Relaxed surfaces of Na2Mo4O13 (P-1)

Miller indices refer to the conventional cell with roughly a = 8.4 Å, b = 4.0 Å, c = 8.2 Å, alpha = 90.5°, beta = 95.4°, gamma = 76.0°. A slab's termination, or an adsorbate's site, needn't be the most stable one. Unless it was free, the lattice is the bulk crystal's, which may come from another functional.

A (100) slab (8 Mo, 4 Na and 26 O atoms), relaxed in r2SCAN:
38
Lattice="3.992 0 0 -0.1234 8.1625 0 0 0 29.617" pbc="T T F"
Na 0.033 2.022 7.853
O 2.04 0.708 7.959
O 2.039 3.394 8.031
O 1.962 6.073 8.284
Mo 1.628 7.711 9.218
Mo 2.299 4.52 9.315
O -0.102 7.664 9.255
O 0.036 4.549 9.431
O 1.968 6.143 10.73
O 2.059 0.508 10.799
O 2.011 3.348 10.809
O -0.002 2.043 12.084
Mo 1.723 2.118 12.192
O 0.014 7.115 12.294
Mo 2.279 7.039 12.36
O 2.064 0.514 13.267
O 1.972 3.102 13.594
O 2.009 5.849 13.577
Na -0.004 4.547 14.164
Na 2.09 1.319 15.453
O 0.077 0.017 16.04
O 0.114 2.764 16.023
O 0.022 5.352 16.35
O 1.948 6.914 17.323
Mo 3.676 6.99 17.257
Mo 0.363 3.748 17.425
O 2.088 3.823 17.533
O 0.076 2.518 18.808
O 0.027 5.358 18.818
O -0.005 7.885 18.887
O 2.05 1.317 20.186
Mo 3.779 1.346 20.302
Mo 0.335 6.318 20.399
O 2.064 6.364 20.362
O 0 7.955 21.333
O 0.047 2.472 21.586
O 0.046 5.158 21.658
Na 2.053 3.844 21.764

A (110) slab (12 Mo, 6 Na and 39 O atoms), relaxed in r2SCAN with the first 21 atoms held:
57
Lattice="8.1635 0 0 -0.7363 8.285 0 0 0 27.2768" pbc="T T F"
O 4.467 4.667 11.431
O 1.922 7.239 11.965
O 6.991 7.416 12.105
Na 5.166 0.946 12.484
O 0.629 2.775 12.957
O 3.37 2.756 13.021
O 5.966 3.056 13.047
Mo 7.611 4.03 12.958
Mo 4.378 4.035 13.611
O 5.983 5.441 13.624
O 3.164 5.487 13.638
O 0.345 5.532 13.653
Mo 1.951 6.938 13.666
O 0.362 7.917 14.23
Mo 6.882 6.943 14.319
O 2.958 8.218 14.256
O 5.7 8.198 14.32
Na 1.899 1.742 14.793
O 7.501 3.557 15.172
O 4.406 3.734 15.312
O 1.862 6.306 15.846
O -0.392 5.253 7.24
O 2.958 0.121 8.052
Na 5.112 1.866 8.777
Mo 7.719 4.937 8.892
O 6.005 4.003 8.988
O 0.68 3.673 9.143
O 3.491 3.685 9.144
O 3.358 6.415 9.528
O 6.153 6.342 9.581
O 0.463 6.536 9.584
Mo 4.493 4.943 9.74
Mo 2.121 7.896 9.657
O 6.694 0.715 10.079
O 1.222 0.553 10.224
Mo 7.105 7.758 10.418
O 3.858 0.796 10.455
Na 1.919 2.673 10.896
O 7.54 4.515 11.307
O 6.952 6.458 15.97
Na 5.146 0.015 16.381
O 3.207 1.892 16.822
Mo 7.387 3.216 16.858
O 5.843 2.135 17.053
O 0.371 1.973 17.198
Mo 1.835 6.03 17.537
Mo 4.208 3.078 17.62
O 5.866 4.437 17.693
O 0.176 4.631 17.696
O 2.971 4.558 17.749
O 2.838 7.289 18.133
O 5.649 7.301 18.134
O 0.323 6.971 18.289
Mo 6.774 6.036 18.385
Na 1.953 0.822 18.5
O 4.107 2.567 19.225
O 6.721 5.721 20.036
